Relaxed crystal structures

Tl2ZnGeSe4 (I-42m), relaxed in r2SCAN+rVV10:
{"group": "I-42m", "cell": {"a": 8.005, "c": 6.439}, "sites": [["Tl", "4c", 0, 0.5, 0], ["Zn", "2b", 0, 0, 0.5], ["Ge", "2a", 0, 0, 0], ["Se", "8i", 0.1615, 0.1615, 0.2367]]}

ZnGeSe2 (P3m1), relaxed in r2SCAN+rVV10:
{"group": "P3m1", "cell": {"a": 3.956, "c": 6.823}, "sites": [["Se", "1a", 0, 0, 0], ["Zn", "1b", "1/3", "2/3", 0.1261], ["Se", "1b", "1/3", "2/3", 0.4884], ["Ge", "1c", "2/3", "1/3", 0.6809]]}

Ta2Fe4ZnGe (P4/mmm), relaxed in r2SCAN+rVV10:
{"group": "P4/mmm", "cell": {"a": 4.228, "c": 5.852}, "sites": [["Zn", "1a", 0, 0, 0], ["Ge", "1d", 0.5, 0.5, 0.5], ["Ta", "1c", 0.5, 0.5, 0], ["Ta", "1b", 0, 0, 0.5], ["Fe", "4i", 0, 0.5, 0.2526]]}

BaZnGeSe4 (I222), relaxed in r2SCAN:
{"group": "I222", "cell": {"a": 7.993, "b": 8.151, "c": 6.276}, "sites": [["Ge", "2a", 0, 0, 0], ["Zn", "2c", 0, 0, 0.5], ["Ba", "2d", 0, 0.5, 0], ["Se", "8k", 0.161, 0.1625, 0.237]]}

PbZnGeSe4 (I222), relaxed in r2SCAN:
{"group": "I222", "cell": {"a": 7.717, "b": 7.697, "c": 6.258}, "sites": [["Ge", "2a", 0, 0, 0], ["Zn", "2c", 0, 0, 0.5], ["Pb", "2d", 0, 0.5, 0], ["Se", "8k", 0.1665, 0.1728, 0.2376]]}

ZnGe4S5 (P3m1), relaxed in r2SCAN+rVV10:
{"group": "P3m1", "cell": {"a": 3.765, "c": 16.623}, "sites": [["S", "1a", 0, 0, 0], ["Zn", "1b", "1/3", "2/3", 0.0471], ["S", "1b", "1/3", "2/3", 0.19], ["Ge", "1c", "2/3", "1/3", 0.2652], ["S", "1a", 0, 0, 0.3885], ["Ge", "1b", "1/3", "2/3", 0.4655], ["S", "1c", "2/3", "1/3", 0.5887], ["Ge", "1a", 0, 0, 0.6658], ["S", "1b", "1/3", "2/3", 0.7896], ["Ge", "1c", "2/3", "1/3", 0.8671]]}

ZnGe2Se3 (R3m), relaxed in r2SCAN+rVV10:
{"group": "R3m", "cell": {"a": 3.946, "c": 30.79}, "sites": [["Se", "3a", 0, 0, 0], ["Zn", "3a", 0, 0, 0.3612], ["Se", "3a", 0, 0, 0.4417], ["Ge", "3a", 0, 0, 0.8177], ["Se", "3a", 0, 0, 0.2181], ["Ge", "3a", 0, 0, 0.5953]]}

ZnGe2Se3 (P3m1), relaxed in r2SCAN+rVV10:
{"group": "P3m1", "cell": {"a": 3.923, "c": 10.545}, "sites": [["Se", "1a", 0, 0, 0], ["Zn", "1b", "1/3", "2/3", 0.0825], ["Se", "1b", "1/3", "2/3", 0.3194], ["Ge", "1a", 0, 0, 0.4443], ["Se", "1c", "2/3", "1/3", 0.6444], ["Ge", "1b", "1/3", "2/3", 0.7736]]}

ZnGe2S3 (P3m1), relaxed in r2SCAN+rVV10:
{"group": "P3m1", "cell": {"a": 3.747, "c": 10.243}, "sites": [["S", "1a", 0, 0, 0], ["Zn", "1b", "1/3", "2/3", 0.0769], ["S", "1b", "1/3", "2/3", 0.3105], ["Ge", "1a", 0, 0, 0.4328], ["S", "1c", "2/3", "1/3", 0.6381], ["Ge", "1b", "1/3", "2/3", 0.765]]}
